Relaxed surfaces of ClGaTe3Ti (P-3m1)

Miller indices refer to the conventional cell with roughly a = 3.9 Å, c = 26.4 Å. A slab's termination, or an adsorbate's site, needn't be the most stable one. Unless it was free, the lattice is the bulk crystal's, which may come from another functional.

A (0001) slab (2 Cl, 2 Ga, 6 Te and 2 Ti atoms), relaxed in r2SCAN with the first 8 atoms held:
12
Lattice="3.9336 0 0 -1.9668 3.4066 0 0 0 37.7337" pbc="T T F"
Cl 1.967 1.136 10.748
Cl 0 2.271 13.565
Ga 0 2.271 15.676
Te 0 0 16.962
Te 0 2.271 20.559
Ti 0 0 22.202
Te 1.967 1.136 23.831
Te 0 2.271 27.111
Te 0 0 7.347
Ga 1.967 1.136 8.634
Ti 0 0 28.747
Te 1.967 1.136 30.396

A (0001) slab with H2O added as an adsorbate (6 Cl, 6 Ga, 2 H, 1 O, 18 Te and 6 Ti atoms), relaxed in r2SCAN with the first 27 atoms held:
39
Lattice="0 6.8131 0 -5.9004 3.4066 0 0 0 37.7337" pbc="T T F"
Te -1.967 1.136 6.088
Te -3.934 4.542 6.088
Te 0 4.542 6.088
Ti 0 0 7.737
Ti -1.967 3.407 7.737
Ti -3.934 6.813 7.737
Te -3.934 2.271 9.372
Te 0 2.271 9.372
Te -1.967 5.678 9.372
Te -1.967 1.136 12.653
Te -3.934 4.542 12.653
Te 0 4.542 12.653
Ti 0 0 14.282
Ti -1.967 3.407 14.282
Ti -3.934 6.813 14.282
Te -3.934 2.271 15.925
Te 0 2.271 15.925
Te -1.967 5.678 15.925
Te 0 0 19.521
Te -1.967 3.407 19.521
Te -3.934 6.813 19.521
Ga -3.934 2.271 20.808
Ga 0 2.271 20.808
Ga -1.967 5.678 20.808
Cl -3.934 2.271 22.919
Cl 0 2.271 22.919
Cl -1.967 5.678 22.919
Cl -1.986 1.191 25.938
Cl -0.028 4.598 25.938
Cl -3.953 4.579 25.965
Ga -1.976 1.206 28.05
Ga -3.955 4.586 28.079
Ga -0.047 4.601 28.051
Te -3.959 6.881 29.321
Te -0.032 0.052 29.354
Te -1.986 3.459 29.367
H -3.992 5.543 32.057
O -3.881 4.675 32.457
H -4.744 4.473 32.829

A (0001) slab with H2O added as an adsorbate (6 Cl, 6 Ga, 2 H, 1 O, 18 Te and 6 Ti atoms), relaxed in r2SCAN with the first 27 atoms held:
39
Lattice="0 6.8131 0 -5.9004 3.4066 0 0 0 37.7337" pbc="T T F"
Te 0 0 6.097
Te -1.967 3.407 6.097
Te -3.934 6.813 6.097
Ga -1.967 1.136 7.384
Ga -3.934 4.542 7.384
Ga 0 4.542 7.384
Cl -1.967 1.136 9.498
Cl -3.934 4.542 9.498
Cl 0 4.542 9.498
Cl -3.934 2.271 12.315
Cl 0 2.271 12.315
Cl -1.967 5.678 12.315
Ga -3.934 2.271 14.426
Ga 0 2.271 14.426
Ga -1.967 5.678 14.426
Te 0 0 15.712
Te -1.967 3.407 15.712
Te -3.934 6.813 15.712
Te -3.934 2.271 19.309
Te 0 2.271 19.309
Te -1.967 5.678 19.309
Ti 0 0 20.952
Ti -1.967 3.407 20.952
Ti -3.934 6.813 20.952
Te -1.967 1.136 22.581
Te -3.934 4.542 22.581
Te 0 4.542 22.581
Te -5.895 5.66 26.036
Te -1.962 5.668 26.035
Te -3.921 9.074 26.036
Ti -1.95 3.403 27.677
Ti -3.936 6.803 27.673
Ti -5.89 10.195 27.675
Te -3.928 4.528 29.326
Te -5.892 7.935 29.333
Te -1.959 7.939 29.323
H -2.027 6.561 32.087
O -1.843 5.646 32.321
H -2.713 5.252 32.427
